Relaxed crystal structures

SrSnF6 (Fm-3m), relaxed in r2SCAN0:
{"group": "Fm-3m", "cell": {"a": 8.71}, "sites": [["Sr", "4a", 0, 0, 0], ["Sn", "4b", 0.5, 0.5, 0.5], ["F", "24e", 0.2757, 0, 0]]}

Sr7CrSn8F48 (I4/mmm), relaxed in r2SCAN0:
{"group": "I4/mmm", "cell": {"a": 12.224, "c": 17.232}, "sites": [["Sr", "2a", 0, 0, 0], ["Sr", "4c", 0, 0.5, 0], ["Sr", "8f", 0.25, 0.25, 0.25], ["Cr", "2b", 0, 0, 0.5], ["Sn", "4d", 0, 0.5, 0.25], ["Sn", "4e", 0, 0, 0.2642], ["Sn", "8h", 0.2567, 0.2567, 0], ["F", "4e", 0, 0, 0.1493], ["F", "4e", 0, 0, 0.3815], ["F", "8g", 0, 0.5, 0.1372], ["F", "8h", 0.1421, 0.1421, 0], ["F", "8h", 0.3708, 0.3708, 0], ["F", "16k", 0.1127, 0.6127, 0.25], ["F", "16l", 0.1425, 0.3675, 0], ["F", "16m", 0.1122, 0.1122, 0.2643], ["F", "16m", 0.2464, 0.2464, 0.3872]]}

Sr7AgSn8F48 (I4/mmm), relaxed in r2SCAN0:
{"group": "I4/mmm", "cell": {"a": 12.262, "c": 17.261}, "sites": [["Ag", "2a", 0, 0, 0], ["Sr", "2b", 0, 0, 0.5], ["Sr", "4c", 0, 0.5, 0], ["Sr", "8f", 0.25, 0.25, 0.25], ["Sn", "4d", 0, 0.5, 0.25], ["Sn", "4e", 0, 0, 0.2387], ["Sn", "8h", 0.2465, 0.2465, 0], ["F", "4e", 0, 0, 0.1214], ["F", "4e", 0, 0, 0.3529], ["F", "8g", 0, 0.5, 0.1373], ["F", "8h", 0.1335, 0.1335, 0], ["F", "8h", 0.3602, 0.3602, 0], ["F", "16k", 0.1125, 0.6125, 0.25], ["F", "16l", 0.1356, 0.3603, 0], ["F", "16m", 0.112, 0.112, 0.2377], ["F", "16m", 0.2492, 0.2492, 0.1128]]}

Sr7PdSn8F48 (Fm-3m), relaxed in r2SCAN0:
{"group": "Fm-3m", "cell": {"a": 17.303}, "sites": [["Sr", "4a", 0, 0, 0], ["Sr", "24d", 0, 0.25, 0.25], ["Pd", "4b", 0.5, 0.5, 0.5], ["Sn", "8c", 0.25, 0.25, 0.25], ["Sn", "24e", 0.2572, 0, 0], ["F", "24e", 0.143, 0, 0], ["F", "24e", 0.3718, 0, 0], ["F", "48g", 0.1374, 0.25, 0.25], ["F", "96j", 0, 0.1124, 0.256]]}

Sr7MgSn8F48 (Fm-3m), relaxed in r2SCAN0:
{"group": "Fm-3m", "cell": {"a": 17.214}, "sites": [["Sr", "4a", 0, 0, 0], ["Sr", "24d", 0, 0.25, 0.25], ["Mg", "4b", 0.5, 0.5, 0.5], ["Sn", "8c", 0.25, 0.25, 0.25], ["Sn", "24e", 0.2628, 0, 0], ["F", "24e", 0.147, 0, 0], ["F", "24e", 0.3788, 0, 0], ["F", "48g", 0.1371, 0.25, 0.25], ["F", "96j", 0, 0.1127, 0.2606]]}

Sr7MnSn8F48 (Fm-3m), relaxed in r2SCAN0:
{"group": "Fm-3m", "cell": {"a": 17.282}, "sites": [["Sr", "4a", 0, 0, 0], ["Sr", "24d", 0, 0.25, 0.25], ["Mn", "4b", 0.5, 0.5, 0.5], ["Sn", "8c", 0.25, 0.25, 0.25], ["Sn", "24e", 0.2589, 0, 0], ["F", "24e", 0.1442, 0, 0], ["F", "24e", 0.3738, 0, 0], ["F", "48g", 0.1373, 0.25, 0.25], ["F", "96j", 0, 0.1125, 0.2574]]}

Sr7CdSn8F48 (Fm-3m), relaxed in r2SCAN0:
{"group": "Fm-3m", "cell": {"a": 17.329}, "sites": [["Sr", "4a", 0, 0, 0], ["Sr", "24d", 0, 0.25, 0.25], ["Cd", "4b", 0.5, 0.5, 0.5], ["Sn", "8c", 0.25, 0.25, 0.25], ["Sn", "24e", 0.2555, 0, 0], ["F", "24e", 0.1418, 0, 0], ["F", "24e", 0.3695, 0, 0], ["F", "48g", 0.1375, 0.25, 0.25], ["F", "96j", 0, 0.1123, 0.2546]]}

Sr7CaSn8F48 (Fm-3m), relaxed in r2SCAN0:
{"group": "Fm-3m", "cell": {"a": 17.358}, "sites": [["Sr", "4a", 0, 0, 0], ["Sr", "24d", 0, 0.25, 0.25], ["Ca", "4b", 0.5, 0.5, 0.5], ["Sn", "8c", 0.25, 0.25, 0.25], ["Sn", "24e", 0.2543, 0, 0], ["F", "24e", 0.141, 0, 0], ["F", "24e", 0.3677, 0, 0], ["F", "48g", 0.1376, 0.25, 0.25], ["F", "96j", 0, 0.1123, 0.2536]]}

NaSr7Sn8F48 (Fm-3m), relaxed in r2SCAN0:
{"group": "Fm-3m", "cell": {"a": 17.382}, "sites": [["Na", "4a", 0, 0, 0], ["Sr", "4b", 0.5, 0.5, 0.5], ["Sr", "24d", 0, 0.25, 0.25], ["Sn", "8c", 0.25, 0.25, 0.25], ["Sn", "24e", 0.2475, 0, 0], ["F", "24e", 0.1351, 0, 0], ["F", "24e", 0.3605, 0, 0], ["F", "48g", 0.1377, 0.25, 0.25], ["F", "96j", 0, 0.1123, 0.2488]]}

BaSr7Sn8F48 (Fm-3m), relaxed in r2SCAN0:
{"group": "Fm-3m", "cell": {"a": 17.527}, "sites": [["Ba", "4a", 0, 0, 0], ["Sr", "4b", 0.5, 0.5, 0.5], ["Sr", "24d", 0, 0.25, 0.25], ["Sn", "8c", 0.25, 0.25, 0.25], ["Sn", "24e", 0.2544, 0, 0], ["F", "24e", 0.1438, 0, 0], ["F", "24e", 0.365, 0, 0], ["F", "48g", 0.1383, 0.25, 0.25], ["F", "96j", 0, 0.1118, 0.2536]]}

MgSnF6 (Fm-3m), relaxed in r2SCAN0:
{"group": "Fm-3m", "cell": {"a": 7.825}, "sites": [["Mg", "4a", 0, 0, 0], ["Sn", "4b", 0.5, 0.5, 0.5], ["F", "24e", 0.251, 0, 0]]}
